Relaxed crystal structures

MnFe2Au (Fm-3m), relaxed in r2SCAN:
{"group": "Fm-3m", "cell": {"a": 6.112}, "sites": [["Mn", "4a", 0, 0, 0], ["Au", "4b", 0.5, 0.5, 0.5], ["Fe", "8c", 0.25, 0.25, 0.25]]}

MnFe2Au (P4mm), relaxed in r2SCAN:
{"group": "P4mm", "cell": {"a": 3.068, "c": 5.992}, "sites": [["Au", "1a", 0, 0, 0], ["Mn", "1b", 0.5, 0.5, 0.2715], ["Fe", "1a", 0, 0, 0.5225], ["Fe", "1b", 0.5, 0.5, 0.7193]]}

MnFe2Au (P4/nmm), relaxed in r2SCAN:
{"group": "P4/nmm", "origin": 2, "cell": {"a": 3.118, "c": 11.684}, "sites": [["Au", "2c", 0.25, 0.25, 0.0821], ["Mn", "2c", 0.25, 0.25, 0.7876], ["Fe", "2c", 0.25, 0.25, 0.3411], ["Fe", "2c", 0.25, 0.25, 0.5589]]}

MnNi2Ir (P4/mmm), relaxed in r2SCAN:
{"group": "P4/mmm", "cell": {"a": 3.638, "c": 3.667}, "sites": [["Mn", "1a", 0, 0, 0], ["Ir", "1c", 0.5, 0.5, 0], ["Ni", "2e", 0, 0.5, 0.5]]}

MnFe2Au (Pmma), relaxed in r2SCAN:
{"group": "Pmma", "cell": {"a": 4.267, "b": 3.107, "c": 8.588}, "sites": [["Mn", "2e", 0.25, 0, 0.1221], ["Au", "2f", 0.25, 0.5, 0.8462], ["Fe", "2e", 0.25, 0, 0.6005], ["Fe", "2f", 0.25, 0.5, 0.3852]]}

MnNi2Pt (I4/mmm), relaxed in r2SCAN:
{"group": "I4/mmm", "cell": {"a": 3.711, "c": 7.323}, "sites": [["Mn", "2a", 0, 0, 0], ["Pt", "2b", 0, 0, 0.5], ["Ni", "4d", 0, 0.5, 0.25]]}
